Relaxed structures from a DFT study of these cases:
- a single Ir adatom on bare TiC(100)
- a 2-atom Ir cluster on bare TiC(100)
- a 3-atom Ir cluster on bare TiC(100)
- a 4-atom Ir cluster on bare TiC(100)
- a 5-atom Ir cluster on bare TiC(100)
- a 6-atom Ir cluster on bare TiC(100)

They can include metastable forms and reference structures, such as a clean host or a free molecule. Learned potentials proposed many of the starting structures, and made any amorphous part.

A slab (C52Ir4Ti52, net moment 2.9 μB), relaxed in r2SCAN+rVV10 with the first 52 atoms held:
108
Lattice="11.0156 0 0 0 11.0156 0 0 0 25" pbc="T T F"
C 0 0 2
Ti 2.118 0.424 2
C 4.237 0.847 2
Ti 6.355 1.271 2
C 8.474 1.695 2
Ti 10.592 2.118 2
C 1.695 2.542 2
Ti 3.813 2.966 2
C 5.932 3.389 2
Ti 8.05 3.813 2
C 10.168 4.237 2
Ti 1.271 4.66 2
C 3.389 5.084 2
Ti 5.508 5.508 2
C 7.626 5.932 2
Ti 9.745 6.355 2
C 0.847 6.779 2
Ti 2.966 7.202 2
C 5.084 7.626 2
Ti 7.202 8.05 2
C 9.321 8.474 2
Ti 0.424 8.897 2
C 2.542 9.321 2
Ti 4.66 9.745 2
C 6.779 10.168 2
Ti 8.897 10.592 2
Ti 0 0 4.16
C 2.118 0.424 4.16
Ti 4.237 0.847 4.16
C 6.355 1.271 4.16
Ti 8.474 1.695 4.16
C 10.592 2.118 4.16
Ti 1.695 2.542 4.16
C 3.813 2.966 4.16
Ti 5.932 3.389 4.16
C 8.05 3.813 4.16
Ti 10.168 4.237 4.16
C 1.271 4.66 4.16
Ti 3.389 5.084 4.16
C 5.508 5.508 4.16
Ti 7.626 5.932 4.16
C 9.745 6.355 4.16
Ti 0.847 6.779 4.16
C 2.966 7.202 4.16
Ti 5.084 7.626 4.16
C 7.202 8.05 4.16
Ti 9.321 8.474 4.16
C 0.424 8.897 4.16
Ti 2.542 9.321 4.16
C 4.66 9.745 4.16
Ti 6.779 10.168 4.16
C 8.897 10.592 4.16
C 0.003 0.003 6.331
Ti 2.111 0.425 6.288
C 4.223 0.853 6.329
Ti 6.353 1.285 6.311
C 8.479 1.708 6.329
Ti 10.599 2.124 6.285
C 1.688 2.545 6.31
Ti 3.808 2.973 6.285
C 5.929 3.393 6.33
Ti 8.051 3.821 6.288
C 10.171 4.243 6.31
Ti 1.271 4.66 6.28
C 3.386 5.078 6.31
Ti 5.507 5.5 6.288
C 7.629 5.928 6.33
Ti 9.75 6.348 6.285
C 0.854 6.776 6.31
Ti 2.959 7.197 6.285
C 5.078 7.612 6.329
Ti 7.205 8.036 6.311
C 9.335 8.468 6.329
Ti 0.431 8.896 6.288
C 2.539 9.318 6.331
Ti 4.646 9.742 6.311
C 6.779 10.168 6.293
Ti 8.912 10.595 6.311
Ti 0.046 0.021 8.424
Ti 4.137 0.915 8.401
Ti 8.541 1.795 8.401
Ti 1.678 2.566 8.387
Ti 5.911 3.436 8.424
Ti 10.193 4.254 8.387
Ti 3.365 5.067 8.387
Ti 7.647 5.885 8.424
Ti 0.864 6.754 8.387
Ti 5.017 7.526 8.401
Ti 9.421 8.406 8.401
Ti 2.496 9.3 8.424
Ti 6.779 10.168 8.354
C 2.095 0.442 8.505
C 6.344 1.312 8.504
C 10.596 2.146 8.502
C 3.786 2.97 8.502
C 8.068 3.837 8.505
C 1.271 4.66 8.493
C 5.49 5.484 8.505
C 9.772 6.351 8.502
C 2.961 7.175 8.502
C 7.214 8.009 8.504
C 0.447 8.879 8.505
C 4.619 9.733 8.504
C 8.938 10.603 8.504
Ir 6.431 0.869 10.359
Ir 7.125 8.452 10.359
Ir 5.063 9.821 10.359
Ir 8.494 10.515 10.359

A slab (C52Ir4Ti52, net moment 2.9 μB), relaxed in r2SCAN+rVV10 with the first 52 atoms held:
108
Lattice="11.0156 0 0 0 11.0156 0 0 0 25" pbc="T T F"
C 0 0 2
Ti 2.118 0.424 2
C 4.237 0.847 2
Ti 6.355 1.271 2
C 8.474 1.695 2
Ti 10.592 2.118 2
C 1.695 2.542 2
Ti 3.813 2.966 2
C 5.932 3.389 2
Ti 8.05 3.813 2
C 10.168 4.237 2
Ti 1.271 4.66 2
C 3.389 5.084 2
Ti 5.508 5.508 2
C 7.626 5.932 2
Ti 9.745 6.355 2
C 0.847 6.779 2
Ti 2.966 7.202 2
C 5.084 7.626 2
Ti 7.202 8.05 2
C 9.321 8.474 2
Ti 0.424 8.897 2
C 2.542 9.321 2
Ti 4.66 9.745 2
C 6.779 10.168 2
Ti 8.897 10.592 2
Ti 0 0 4.16
C 2.118 0.424 4.16
Ti 4.237 0.847 4.16
C 6.355 1.271 4.16
Ti 8.474 1.695 4.16
C 10.592 2.118 4.16
Ti 1.695 2.542 4.16
C 3.813 2.966 4.16
Ti 5.932 3.389 4.16
C 8.05 3.813 4.16
Ti 10.168 4.237 4.16
C 1.271 4.66 4.16
Ti 3.389 5.084 4.16
C 5.508 5.508 4.16
Ti 7.626 5.932 4.16
C 9.745 6.355 4.16
Ti 0.847 6.779 4.16
C 2.966 7.202 4.16
Ti 5.084 7.626 4.16
C 7.202 8.05 4.16
Ti 9.321 8.474 4.16
C 0.424 8.897 4.16
Ti 2.542 9.321 4.16
C 4.66 9.745 4.16
Ti 6.779 10.168 4.16
C 8.897 10.592 4.16
Ti 2.112 0.421 6.294
C 4.227 0.845 6.322
Ti 6.356 1.271 6.339
C 8.484 1.698 6.327
Ti 10.588 2.121 6.285
C 1.684 2.547 6.325
Ti 3.812 2.974 6.318
C 5.938 3.404 6.323
Ti 8.051 3.817 6.293
C 10.169 4.24 6.313
Ti 1.267 4.659 6.293
C 3.387 5.087 6.33
Ti 5.511 5.507 6.295
C 7.631 5.934 6.313
Ti 9.747 6.356 6.284
C 0.848 6.777 6.312
Ti 2.965 7.2 6.295
C 5.085 7.623 6.33
Ti 7.207 8.054 6.293
C 9.327 8.473 6.312
Ti 0.423 8.892 6.284
C 2.536 9.311 6.323
Ti 4.66 9.738 6.317
C 6.79 10.16 6.32
Ti 8.9 10.591 6.291
C 11.012 11.013 6.31
Ti 4.145 0.829 8.414
C 6.425 1.287 8.444
Ti 8.538 1.71 8.417
Ti 1.629 2.545 8.411
Ti 5.997 3.467 8.437
Ti 10.168 4.257 8.393
Ti 3.364 5.127 8.418
Ti 7.654 5.952 8.39
Ti 0.838 6.77 8.39
Ti 5.096 7.582 8.416
Ti 9.345 8.461 8.391
Ti 2.481 9.29 8.414
Ti 6.87 10.122 8.433
Ti 0 11.004 8.385
C 2.077 0.413 8.466
C 10.596 2.124 8.491
C 3.768 2.996 8.472
C 8.074 3.842 8.502
C 1.257 4.672 8.503
C 5.534 5.533 8.498
C 9.758 6.358 8.492
C 2.958 7.188 8.504
C 7.241 8.041 8.492
C 0.431 8.889 8.489
C 4.634 9.7 8.472
C 8.926 10.573 8.502
Ir 6.188 1.237 10.345
Ir 4.125 2.729 10.32
Ir 4.857 10.084 10.319
Ir 4.255 0.851 11.889

A slab (C52Ir4Ti52, net moment 1.7 μB), relaxed in RPBE with the first 52 atoms held:
108
Lattice="11.0156 0 0 0 11.0156 0 0 0 25" pbc="T T F"
C 0 0 2
Ti 2.118 0.424 2
C 4.237 0.847 2
Ti 6.355 1.271 2
C 8.474 1.695 2
Ti 10.592 2.118 2
C 1.695 2.542 2
Ti 3.813 2.966 2
C 5.932 3.389 2
Ti 8.05 3.813 2
C 10.168 4.237 2
Ti 1.271 4.66 2
C 3.389 5.084 2
Ti 5.508 5.508 2
C 7.626 5.932 2
Ti 9.745 6.355 2
C 0.847 6.779 2
Ti 2.966 7.202 2
C 5.084 7.626 2
Ti 7.202 8.05 2
C 9.321 8.474 2
Ti 0.424 8.897 2
C 2.542 9.321 2
Ti 4.66 9.745 2
C 6.779 10.168 2
Ti 8.897 10.592 2
Ti 0 0 4.16
C 2.118 0.424 4.16
Ti 4.237 0.847 4.16
C 6.355 1.271 4.16
Ti 8.474 1.695 4.16
C 10.592 2.118 4.16
Ti 1.695 2.542 4.16
C 3.813 2.966 4.16
Ti 5.932 3.389 4.16
C 8.05 3.813 4.16
Ti 10.168 4.237 4.16
C 1.271 4.66 4.16
Ti 3.389 5.084 4.16
C 5.508 5.508 4.16
Ti 7.626 5.932 4.16
C 9.745 6.355 4.16
Ti 0.847 6.779 4.16
C 2.966 7.202 4.16
Ti 5.084 7.626 4.16
C 7.202 8.05 4.16
Ti 9.321 8.474 4.16
C 0.424 8.897 4.16
Ti 2.542 9.321 4.16
C 4.66 9.745 4.16
Ti 6.779 10.168 4.16
C 8.897 10.592 4.16
Ti 2.111 0.424 6.315
Ti 6.353 1.284 6.342
Ti 10.599 2.123 6.31
C 1.689 2.545 6.336
Ti 3.809 2.972 6.31
Ti 8.05 3.82 6.315
C 10.171 4.243 6.336
Ti 1.271 4.66 6.306
C 3.386 5.078 6.336
Ti 5.507 5.501 6.315
Ti 9.749 6.348 6.31
C 0.853 6.776 6.336
Ti 2.959 7.198 6.31
Ti 7.204 8.037 6.342
Ti 0.431 8.897 6.315
Ti 4.648 9.743 6.342
C 6.779 10.168 6.329
Ti 8.91 10.594 6.342
C 0.003 0.002 6.358
C 4.225 0.853 6.358
C 8.479 1.706 6.358
C 5.929 3.392 6.358
C 7.628 5.929 6.358
C 5.079 7.615 6.358
C 9.332 8.468 6.358
C 2.539 9.319 6.358
Ti 1.679 2.566 8.437
Ti 10.192 4.252 8.437
Ti 3.365 5.069 8.437
Ti 0.863 6.755 8.437
Ti 6.779 10.168 8.43
Ti 0.045 0.02 8.48
Ti 4.139 0.914 8.453
Ti 8.54 1.793 8.453
Ti 5.912 3.435 8.48
Ti 7.646 5.886 8.48
Ti 5.018 7.528 8.453
Ti 9.419 8.407 8.453
Ti 2.497 9.301 8.48
C 2.095 0.442 8.573
C 6.344 1.311 8.58
C 10.598 2.146 8.571
C 3.785 2.972 8.571
C 8.069 3.836 8.573
C 1.271 4.66 8.561
C 5.489 5.485 8.573
C 9.773 6.349 8.571
C 2.959 7.174 8.571
C 7.214 8.01 8.58
C 0.447 8.879 8.573
C 4.62 9.733 8.58
C 8.937 10.603 8.58
Ir 6.429 0.89 10.462
Ir 7.129 8.431 10.462
Ir 5.041 9.818 10.462
Ir 8.516 10.518 10.462

A slab (C52Ir4Ti52), relaxed in PBEsol with the first 52 atoms held:
108
Lattice="11.0156 0 0 0 11.0156 0 0 0 25" pbc="T T F"
C 0 0 2
Ti 2.118 0.424 2
C 4.237 0.847 2
Ti 6.355 1.271 2
C 8.474 1.695 2
Ti 10.592 2.118 2
C 1.695 2.542 2
Ti 3.813 2.966 2
C 5.932 3.389 2
Ti 8.05 3.813 2
C 10.168 4.237 2
Ti 1.271 4.66 2
C 3.389 5.084 2
Ti 5.508 5.508 2
C 7.626 5.932 2
Ti 9.745 6.355 2
C 0.847 6.779 2
Ti 2.966 7.202 2
C 5.084 7.626 2
Ti 7.202 8.05 2
C 9.321 8.474 2
Ti 0.424 8.897 2
C 2.542 9.321 2
Ti 4.66 9.745 2
C 6.779 10.168 2
Ti 8.897 10.592 2
Ti 0 0 4.16
C 2.118 0.424 4.16
Ti 4.237 0.847 4.16
C 6.355 1.271 4.16
Ti 8.474 1.695 4.16
C 10.592 2.118 4.16
Ti 1.695 2.542 4.16
C 3.813 2.966 4.16
Ti 5.932 3.389 4.16
C 8.05 3.813 4.16
Ti 10.168 4.237 4.16
C 1.271 4.66 4.16
Ti 3.389 5.084 4.16
C 5.508 5.508 4.16
Ti 7.626 5.932 4.16
C 9.745 6.355 4.16
Ti 0.847 6.779 4.16
C 2.966 7.202 4.16
Ti 5.084 7.626 4.16
C 7.202 8.05 4.16
Ti 9.321 8.474 4.16
C 0.424 8.897 4.16
Ti 2.542 9.321 4.16
C 4.66 9.745 4.16
Ti 6.779 10.168 4.16
C 8.897 10.592 4.16
C 0.004 0.003 6.305
Ti 2.11 0.425 6.268
C 4.222 0.854 6.303
Ti 6.352 1.288 6.289
C 8.481 1.709 6.303
Ti 10.6 2.124 6.264
C 1.688 2.546 6.284
Ti 3.808 2.973 6.264
C 5.929 3.394 6.305
Ti 8.051 3.821 6.268
C 10.172 4.243 6.284
Ti 1.271 4.66 6.26
C 3.386 5.078 6.284
Ti 5.507 5.5 6.268
C 7.629 5.927 6.305
Ti 9.75 6.348 6.264
C 0.853 6.775 6.284
Ti 2.958 7.197 6.264
C 5.077 7.612 6.303
Ti 7.205 8.033 6.289
C 9.335 8.467 6.303
Ti 0.432 8.896 6.268
C 2.538 9.318 6.305
Ti 4.643 9.742 6.289
C 6.779 10.168 6.266
Ti 8.915 10.595 6.289
Ti 1.679 2.566 8.344
Ti 10.192 4.253 8.344
Ti 3.366 5.068 8.344
Ti 0.863 6.755 8.344
Ti 6.779 10.168 8.313
Ti 0.044 0.019 8.385
Ti 4.138 0.914 8.358
Ti 8.54 1.793 8.358
Ti 5.912 3.433 8.385
Ti 7.646 5.887 8.385
Ti 5.017 7.527 8.358
Ti 9.42 8.407 8.358
Ti 2.498 9.301 8.385
C 2.094 0.443 8.468
C 6.343 1.315 8.457
C 10.598 2.147 8.465
C 3.784 2.971 8.465
C 8.069 3.837 8.468
C 1.271 4.66 8.455
C 5.488 5.484 8.468
C 9.774 6.349 8.465
C 2.96 7.173 8.465
C 7.215 8.006 8.457
C 0.448 8.878 8.467
C 4.616 9.732 8.457
C 8.941 10.604 8.457
Ir 6.435 0.858 10.304
Ir 7.122 8.463 10.304
Ir 5.073 9.825 10.304
Ir 8.485 10.511 10.304

A slab (C52Ir4Ti52, net moment 2.1 μB), relaxed in RPBE with the first 52 atoms held:
108
Lattice="11.0156 0 0 0 11.0156 0 0 0 25" pbc="T T F"
C 0 0 2
Ti 2.118 0.424 2
C 4.237 0.847 2
Ti 6.355 1.271 2
C 8.474 1.695 2
Ti 10.592 2.118 2
C 1.695 2.542 2
Ti 3.813 2.966 2
C 5.932 3.389 2
Ti 8.05 3.813 2
C 10.168 4.237 2
Ti 1.271 4.66 2
C 3.389 5.084 2
Ti 5.508 5.508 2
C 7.626 5.932 2
Ti 9.745 6.355 2
C 0.847 6.779 2
Ti 2.966 7.202 2
C 5.084 7.626 2
Ti 7.202 8.05 2
C 9.321 8.474 2
Ti 0.424 8.897 2
C 2.542 9.321 2
Ti 4.66 9.745 2
C 6.779 10.168 2
Ti 8.897 10.592 2
Ti 0 0 4.16
C 2.118 0.424 4.16
Ti 4.237 0.847 4.16
C 6.355 1.271 4.16
Ti 8.474 1.695 4.16
C 10.592 2.118 4.16
Ti 1.695 2.542 4.16
C 3.813 2.966 4.16
Ti 5.932 3.389 4.16
C 8.05 3.813 4.16
Ti 10.168 4.237 4.16
C 1.271 4.66 4.16
Ti 3.389 5.084 4.16
C 5.508 5.508 4.16
Ti 7.626 5.932 4.16
C 9.745 6.355 4.16
Ti 0.847 6.779 4.16
C 2.966 7.202 4.16
Ti 5.084 7.626 4.16
C 7.202 8.05 4.16
Ti 9.321 8.474 4.16
C 0.424 8.897 4.16
Ti 2.542 9.321 4.16
C 4.66 9.745 4.16
Ti 6.779 10.168 4.16
C 8.897 10.592 4.16
Ti 2.113 0.422 6.321
Ti 10.586 2.12 6.311
Ti 3.812 2.974 6.349
Ti 8.051 3.816 6.318
C 10.169 4.239 6.339
Ti 1.268 4.66 6.318
Ti 5.51 5.509 6.323
C 7.631 5.934 6.339
Ti 9.748 6.356 6.309
C 0.848 6.777 6.339
Ti 2.966 7.199 6.322
Ti 7.206 8.052 6.319
C 9.326 8.472 6.337
Ti 0.422 8.892 6.309
Ti 4.66 9.738 6.348
Ti 8.899 10.591 6.316
C 11.012 11.013 6.336
C 4.227 0.845 6.355
Ti 6.355 1.271 6.369
C 8.482 1.698 6.354
C 1.686 2.546 6.353
C 5.936 3.403 6.353
C 3.387 5.086 6.36
C 5.084 7.624 6.359
C 2.537 9.312 6.352
C 6.788 10.16 6.351
Ti 10.169 4.256 8.443
Ti 7.655 5.951 8.439
Ti 0.838 6.771 8.441
Ti 9.346 8.459 8.44
Ti 11.014 11.004 8.435
C 2.077 0.413 8.532
Ti 4.152 0.831 8.478
C 6.42 1.286 8.511
Ti 8.537 1.709 8.473
Ti 1.626 2.544 8.46
Ti 5.997 3.47 8.491
Ti 3.366 5.126 8.478
Ti 5.097 7.585 8.476
Ti 2.478 9.291 8.462
Ti 6.87 10.118 8.487
C 10.595 2.123 8.561
C 3.767 2.993 8.557
C 8.075 3.843 8.571
C 1.256 4.672 8.574
C 5.535 5.535 8.569
C 9.758 6.357 8.564
C 2.955 7.189 8.575
C 7.242 8.039 8.562
C 0.427 8.889 8.559
C 4.63 9.702 8.556
C 8.927 10.572 8.571
Ir 6.22 1.248 10.432
Ir 4.138 2.749 10.422
Ir 4.881 10.073 10.419
Ir 4.312 0.862 12.045

A slab (C52Ir4Ti52, net moment 1.2 μB), relaxed in PBEsol with the first 52 atoms held:
108
Lattice="11.0156 0 0 0 11.0156 0 0 0 25" pbc="T T F"
C 0 0 2
Ti 2.118 0.424 2
C 4.237 0.847 2
Ti 6.355 1.271 2
C 8.474 1.695 2
Ti 10.592 2.118 2
C 1.695 2.542 2
Ti 3.813 2.966 2
C 5.932 3.389 2
Ti 8.05 3.813 2
C 10.168 4.237 2
Ti 1.271 4.66 2
C 3.389 5.084 2
Ti 5.508 5.508 2
C 7.626 5.932 2
Ti 9.745 6.355 2
C 0.847 6.779 2
Ti 2.966 7.202 2
C 5.084 7.626 2
Ti 7.202 8.05 2
C 9.321 8.474 2
Ti 0.424 8.897 2
C 2.542 9.321 2
Ti 4.66 9.745 2
C 6.779 10.168 2
Ti 8.897 10.592 2
Ti 0 0 4.16
C 2.118 0.424 4.16
Ti 4.237 0.847 4.16
C 6.355 1.271 4.16
Ti 8.474 1.695 4.16
C 10.592 2.118 4.16
Ti 1.695 2.542 4.16
C 3.813 2.966 4.16
Ti 5.932 3.389 4.16
C 8.05 3.813 4.16
Ti 10.168 4.237 4.16
C 1.271 4.66 4.16
Ti 3.389 5.084 4.16
C 5.508 5.508 4.16
Ti 7.626 5.932 4.16
C 9.745 6.355 4.16
Ti 0.847 6.779 4.16
C 2.966 7.202 4.16
Ti 5.084 7.626 4.16
C 7.202 8.05 4.16
Ti 9.321 8.474 4.16
C 0.424 8.897 4.16
Ti 2.542 9.321 4.16
C 4.66 9.745 4.16
Ti 6.779 10.168 4.16
C 8.897 10.592 4.16
Ti 2.112 0.421 6.27
C 4.225 0.845 6.296
Ti 6.357 1.272 6.306
C 8.484 1.698 6.303
Ti 10.587 2.12 6.264
C 1.684 2.546 6.3
Ti 3.81 2.977 6.291
C 5.938 3.405 6.298
Ti 8.052 3.817 6.271
C 10.169 4.24 6.287
Ti 1.268 4.66 6.272
C 3.388 5.086 6.307
Ti 5.51 5.512 6.276
C 7.631 5.935 6.288
Ti 9.748 6.356 6.263
C 0.848 6.777 6.287
Ti 2.965 7.197 6.276
C 5.085 7.623 6.307
Ti 7.207 8.051 6.271
C 9.328 8.472 6.285
Ti 0.422 8.892 6.263
C 2.536 9.311 6.298
Ti 4.66 9.733 6.29
C 6.791 10.159 6.296
Ti 8.901 10.591 6.269
C 11.012 11.014 6.285
Ti 10.17 4.256 8.348
Ti 7.656 5.952 8.347
Ti 0.839 6.771 8.347
Ti 9.348 8.46 8.345
Ti -0.001 11.004 8.343
C 2.076 0.412 8.432
Ti 4.146 0.829 8.374
C 6.43 1.289 8.4
Ti 8.54 1.71 8.381
Ti 1.627 2.544 8.366
C 3.762 2.995 8.426
Ti 6 3.475 8.39
Ti 3.367 5.122 8.389
Ti 5.096 7.589 8.388
Ti 2.479 9.29 8.367
C 4.625 9.698 8.425
Ti 6.875 10.117 8.387
C 10.596 2.124 8.454
C 8.078 3.846 8.463
C 1.255 4.672 8.466
C 5.538 5.535 8.465
C 9.759 6.358 8.456
C 2.954 7.187 8.469
C 7.245 8.04 8.458
C 0.428 8.889 8.451
C 8.93 10.571 8.464
Ir 4.9 10.084 10.247
Ir 6.193 1.243 10.279
Ir 4.158 2.747 10.251
Ir 4.283 0.857 11.814

A slab (C52Ir5Ti52, net moment 1.3 μB), relaxed in r2SCAN+rVV10 with the first 52 atoms held:
109
Lattice="11.0156 0 0 0 11.0156 0 0 0 25" pbc="T T F"
C 0 0 2
Ti 2.118 0.424 2
C 4.237 0.847 2
Ti 6.355 1.271 2
C 8.474 1.695 2
Ti 10.592 2.118 2
C 1.695 2.542 2
Ti 3.813 2.966 2
C 5.932 3.389 2
Ti 8.05 3.813 2
C 10.168 4.237 2
Ti 1.271 4.66 2
C 3.389 5.084 2
Ti 5.508 5.508 2
C 7.626 5.932 2
Ti 9.745 6.355 2
C 0.847 6.779 2
Ti 2.966 7.202 2
C 5.084 7.626 2
Ti 7.202 8.05 2
C 9.321 8.474 2
Ti 0.424 8.897 2
C 2.542 9.321 2
Ti 4.66 9.745 2
C 6.779 10.168 2
Ti 8.897 10.592 2
Ti 0 0 4.16
C 2.118 0.424 4.16
Ti 4.237 0.847 4.16
C 6.355 1.271 4.16
Ti 8.474 1.695 4.16
C 10.592 2.118 4.16
Ti 1.695 2.542 4.16
C 3.813 2.966 4.16
Ti 5.932 3.389 4.16
C 8.05 3.813 4.16
Ti 10.168 4.237 4.16
C 1.271 4.66 4.16
Ti 3.389 5.084 4.16
C 5.508 5.508 4.16
Ti 7.626 5.932 4.16
C 9.745 6.355 4.16
Ti 0.847 6.779 4.16
C 2.966 7.202 4.16
Ti 5.084 7.626 4.16
C 7.202 8.05 4.16
Ti 9.321 8.474 4.16
C 0.424 8.897 4.16
Ti 2.542 9.321 4.16
C 4.66 9.745 4.16
Ti 6.779 10.168 4.16
C 8.897 10.592 4.16
C 0.006 0.002 6.324
Ti 2.114 0.424 6.285
C 4.221 0.854 6.327
Ti 6.355 1.289 6.328
C 8.482 1.708 6.323
Ti 10.598 2.121 6.287
C 1.692 2.545 6.309
Ti 3.806 2.971 6.282
C 5.928 3.394 6.32
Ti 8.048 3.812 6.318
C 10.17 4.241 6.326
Ti 1.274 4.663 6.277
C 3.381 5.081 6.309
Ti 5.505 5.501 6.289
C 7.627 5.928 6.345
Ti 9.748 6.349 6.29
C 0.853 6.776 6.307
Ti 2.957 7.2 6.28
C 5.074 7.619 6.325
Ti 7.204 8.041 6.311
C 9.337 8.467 6.325
Ti 0.431 8.896 6.284
C 2.539 9.32 6.327
Ti 4.644 9.744 6.312
C 6.777 10.164 6.288
Ti 8.917 10.591 6.31
Ti 6.777 10.166 8.342
Ti 0.052 0.012 8.417
Ti 4.148 0.904 8.404
Ti 8.562 1.736 8.424
Ti 1.682 2.558 8.383
Ti 5.842 3.439 8.444
Ti 10.233 4.259 8.401
Ti 3.357 5.083 8.386
Ti 7.63 5.933 8.433
Ti 0.864 6.765 8.384
Ti 5.013 7.544 8.393
Ti 9.421 8.411 8.401
Ti 2.5 9.306 8.418
C 2.101 0.437 8.503
C 6.312 1.251 8.458
C 10.62 2.13 8.49
C 3.781 2.973 8.495
C 1.269 4.664 8.491
C 5.458 5.509 8.486
C 9.78 6.362 8.502
C 2.957 7.186 8.503
C 7.206 8.005 8.488
C 0.45 8.878 8.5
C 4.622 9.732 8.526
C 8.952 10.604 8.474
C 8.096 3.871 8.559
Ir 7.544 3.248 10.31
Ir 7.135 8.505 10.341
Ir 6.567 0.98 10.388
Ir 5.101 9.943 10.385
Ir 8.535 10.508 10.356

A slab (C52Ir5Ti52, net moment 2.6 μB), relaxed in r2SCAN+rVV10 with the first 52 atoms held:
109
Lattice="11.0156 0 0 0 11.0156 0 0 0 25" pbc="T T F"
C 0 0 2
Ti 2.118 0.424 2
C 4.237 0.847 2
Ti 6.355 1.271 2
C 8.474 1.695 2
Ti 10.592 2.118 2
C 1.695 2.542 2
Ti 3.813 2.966 2
C 5.932 3.389 2
Ti 8.05 3.813 2
C 10.168 4.237 2
Ti 1.271 4.66 2
C 3.389 5.084 2
Ti 5.508 5.508 2
C 7.626 5.932 2
Ti 9.745 6.355 2
C 0.847 6.779 2
Ti 2.966 7.202 2
C 5.084 7.626 2
Ti 7.202 8.05 2
C 9.321 8.474 2
Ti 0.424 8.897 2
C 2.542 9.321 2
Ti 4.66 9.745 2
C 6.779 10.168 2
Ti 8.897 10.592 2
Ti 0 0 4.16
C 2.118 0.424 4.16
Ti 4.237 0.847 4.16
C 6.355 1.271 4.16
Ti 8.474 1.695 4.16
C 10.592 2.118 4.16
Ti 1.695 2.542 4.16
C 3.813 2.966 4.16
Ti 5.932 3.389 4.16
C 8.05 3.813 4.16
Ti 10.168 4.237 4.16
C 1.271 4.66 4.16
Ti 3.389 5.084 4.16
C 5.508 5.508 4.16
Ti 7.626 5.932 4.16
C 9.745 6.355 4.16
Ti 0.847 6.779 4.16
C 2.966 7.202 4.16
Ti 5.084 7.626 4.16
C 7.202 8.05 4.16
Ti 9.321 8.474 4.16
C 0.424 8.897 4.16
Ti 2.542 9.321 4.16
C 4.66 9.745 4.16
Ti 6.779 10.168 4.16
C 8.897 10.592 4.16
Ti 2.105 0.423 6.323
C 4.237 0.847 6.289
Ti 6.368 1.272 6.323
C 8.48 1.697 6.33
Ti 10.589 2.119 6.296
C 1.677 2.551 6.319
Ti 3.812 2.979 6.323
C 5.941 3.407 6.319
Ti 8.047 3.817 6.293
C 10.165 4.239 6.313
Ti 1.267 4.657 6.293
C 3.387 5.091 6.33
Ti 5.509 5.511 6.296
C 7.628 5.935 6.312
Ti 9.745 6.355 6.284
C 0.845 6.776 6.313
Ti 2.965 7.199 6.296
C 5.087 7.619 6.33
Ti 7.206 8.053 6.293
C 9.324 8.472 6.313
Ti 0.426 8.894 6.293
C 2.533 9.303 6.319
Ti 4.662 9.732 6.323
C 6.797 10.159 6.319
Ti 8.9 10.591 6.296
C 11.008 11.013 6.33
C 2.076 0.412 8.426
Ti 4.237 0.847 8.351
C 6.398 1.282 8.428
Ti 8.511 1.712 8.429
Ti 1.621 2.589 8.436
C 3.801 3.009 8.428
Ti 5.979 3.463 8.436
Ti 10.152 4.256 8.392
Ti 3.372 5.122 8.429
Ti 7.646 5.948 8.391
Ti 0.828 6.762 8.392
Ti 5.102 7.589 8.429
Ti 9.337 8.454 8.392
Ti 2.495 9.248 8.436
C 4.671 9.702 8.427
Ti 6.851 10.121 8.436
Ti 10.978 10.998 8.429
C 10.571 2.137 8.5
C 8.058 3.842 8.495
C 1.243 4.668 8.496
C 5.527 5.529 8.5
C 9.745 6.355 8.488
C 2.948 7.182 8.501
C 7.232 8.041 8.495
C 0.416 8.869 8.495
C 8.918 10.574 8.501
Ir 2.425 0.488 10.316
Ir 6.051 1.217 10.323
Ir 3.885 2.663 10.321
Ir 4.613 10.053 10.318
Ir 4.234 0.846 12.057
